Relaxed structures from a DFT study of one Ag atom on free-standing pristine monolayer 1T-SnS2

They can include metastable forms and reference structures, such as a clean host or a free molecule. Learned potentials proposed many of the starting structures, and made any amorphous part.

A slab (1 Ag, 32 S and 16 Sn atoms, net moment 1 μB), relaxed in r2SCAN+rVV10:
49
Lattice="14.6204 0 0 -7.3102 12.6617 0 0 0 17" pbc="T T F"
S 0.995 2.687 6.28
S 4.57 2.653 6.344
S 8.217 2.653 6.344
S 11.794 2.687 6.279
S 2.753 5.8 6.344
S 6.394 5.804 6.344
S 10.035 5.8 6.344
S 4.577 8.959 6.343
S 8.212 8.96 6.344
S 6.394 12.039 6.28
S -0.916 5.8 6.371
S -2.725 8.981 6.374
S 0.893 8.982 6.373
S -4.575 12.136 6.372
S -0.917 12.113 6.374
S 2.743 12.137 6.371
Sn 13.704 1.583 7.561
Sn 2.772 1.603 7.796
Sn 6.394 1.582 7.83
Sn 10.017 1.603 7.795
Sn 0.945 4.767 7.795
Sn 4.579 4.756 7.816
Sn 8.21 4.755 7.815
Sn 11.844 4.768 7.794
Sn -4.57 7.915 7.831
Sn -0.916 7.919 7.844
Sn 2.738 7.915 7.829
Sn 6.395 7.901 7.816
Sn 4.567 11.041 7.794
Sn 8.222 11.042 7.795
Sn -2.74 11.077 7.846
Sn 0.908 11.078 7.844
S 0.923 0.522 9.24
S 11.865 0.522 9.239
S -0.916 3.708 9.24
S 4.548 0.531 9.297
S 8.24 0.53 9.296
S 2.735 3.692 9.274
S 6.394 3.716 9.29
S 10.053 3.692 9.273
S -2.737 6.841 9.296
S 0.904 6.842 9.296
S 4.585 6.848 9.29
S 8.204 6.848 9.291
S -4.583 10.04 9.296
S -0.916 10.025 9.316
S 2.751 10.041 9.295
S 6.394 10.03 9.273
Ag 13.705 1.583 10.721

A slab (1 Ag, 32 S and 16 Sn atoms, net moment 1 μB), relaxed in r2SCAN+rVV10:
49
Lattice="14.6204 0 0 -7.3102 12.6617 0 0 0 17" pbc="T T F"
S 0.937 2.672 6.309
S 4.631 2.676 6.292
S 8.231 2.676 6.29
S 11.929 2.671 6.307
S -0.878 5.808 6.325
S 2.775 5.827 6.315
S 6.431 5.793 6.29
S 10.088 5.826 6.313
S -2.721 9 6.325
S 0.966 9.001 6.327
S 4.588 8.999 6.309
S 8.276 8.998 6.307
S -4.53 12.14 6.309
S 2.775 12.139 6.309
S -0.878 12.155 6.316
S 6.431 12.156 6.322
Sn -0.877 1.632 7.742
Sn 2.823 1.632 7.749
Sn 10.04 1.633 7.745
Sn 6.432 7.882 7.745
Sn -6.337 11.089 7.742
Sn 4.582 11.089 7.743
Sn 6.431 1.602 7.776
Sn -2.709 4.778 7.786
Sn 0.951 4.778 7.787
Sn 4.601 4.772 7.776
Sn 8.262 4.772 7.775
Sn -4.529 7.93 7.785
Sn -0.879 7.936 7.792
Sn 2.772 7.931 7.789
Sn -2.699 11.1 7.787
Sn 0.942 11.101 7.789
S 4.626 0.545 9.247
S 8.238 0.546 9.246
S -0.879 3.704 9.247
S 2.783 3.737 9.247
S 6.432 3.716 9.234
S 10.08 3.736 9.245
S 4.59 6.865 9.246
S 8.274 6.865 9.244
S -4.544 10.051 9.247
S 2.788 10.053 9.249
S 0.929 0.539 9.258
S 11.932 0.541 9.255
S -2.722 6.872 9.259
S 0.964 6.873 9.26
S -0.878 10.063 9.26
S 6.433 10.066 9.255
Ag 6.426 12.153 10.71

A slab (32 S and 16 Sn atoms), relaxed in r2SCAN+rVV10:
48
Lattice="14.6204 0 0 -7.3102 12.6617 0 0 0 17" pbc="T T F"
S 0.912 2.64 7.04
S 4.567 2.636 7.038
S 8.222 2.638 7.038
S 11.878 2.637 7.039
S -0.916 5.803 7.039
S 2.738 5.804 7.038
S 6.396 5.803 7.034
S 10.05 5.805 7.037
S -2.743 8.97 7.036
S 0.911 8.969 7.038
S 4.569 8.973 7.036
S 8.222 8.967 7.035
S -4.57 12.135 7.037
S -0.915 12.136 7.037
S 2.74 12.134 7.04
S 6.396 12.137 7.038
Sn -0.915 1.585 8.502
Sn 2.738 1.583 8.503
Sn 6.395 1.584 8.502
Sn 10.05 1.584 8.503
Sn 4.566 4.747 8.498
Sn 8.222 4.75 8.499
Sn 11.876 4.749 8.5
Sn 0.912 4.751 8.504
Sn -4.57 7.916 8.498
Sn -0.916 7.915 8.5
Sn 2.741 7.917 8.5
Sn 6.394 7.913 8.497
Sn -2.743 11.081 8.497
Sn 0.911 11.08 8.502
Sn 4.567 11.081 8.503
Sn 8.221 11.079 8.497
S 0.913 0.527 9.964
S 4.567 0.528 9.963
S 8.223 0.527 9.966
S 11.878 0.528 9.965
S -0.917 3.695 9.965
S 2.741 3.695 9.965
S 6.394 3.696 9.962
S 10.049 3.695 9.965
S -2.743 6.859 9.963
S 0.914 6.862 9.964
S 4.568 6.859 9.96
S 8.221 6.859 9.961
S -4.572 10.024 9.961
S -0.916 10.025 9.963
S 2.739 10.024 9.964
S 6.394 10.024 9.961
